Relaxed crystal structures

LaSbO (C2/m), relaxed in r2SCAN:
{"group": "C2/m", "cell": {"a": 6.008, "b": 5.99, "c": 7.946, "beta": 91.96}, "sites": [["La", "4i", 0.244, 0, 0.8568], ["Sb", "4i", 0.2685, 0, 0.4447], ["O", "4g", 0, 0.2497, 0]]}
